Relaxed structures: WTeS on BiTeBr

In the stack, the two sheets are strained by up to about 3% to share a cell.

The stack (Bi4Br4S7Te11W7), relaxed in r2SCAN+rVV10:
33
Lattice="8.713 0 0 -4.3565 7.5457 0 0 0 24.3219" pbc="T T F"
Te 2.177 1.258 7.035
Te 6.534 1.255 7.035
Te 0 5.031 7.035
Te 4.357 5.032 7.035
Bi 4.356 7.544 8.749
Bi -2.179 3.776 8.755
Bi 2.176 3.772 8.754
Bi 0.003 7.545 8.755
Br 0.006 2.525 10.532
Br -2.178 6.277 10.542
Br 2.169 6.289 10.545
Br 4.359 2.515 10.552
S 5.289 0.888 13.924
S -0.315 1.961 13.945
S 2.795 3.046 13.926
S 5.913 4.122 13.923
S 0.31 5.199 13.92
S 3.429 6.28 13.932
S -2.18 7.363 13.936
W 0.311 0.168 15.433
W 3.423 1.251 15.424
W 6.53 2.325 15.425
W 0.932 3.406 15.426
W 4.045 4.481 15.422
W -1.556 5.56 15.422
W 1.556 6.636 15.422
Te 5.289 0.887 17.344
Te -0.314 1.968 17.348
Te 2.8 3.045 17.344
Te 5.911 4.123 17.342
Te 0.309 5.202 17.343
Te 3.42 6.276 17.346
Te -2.177 7.357 17.346
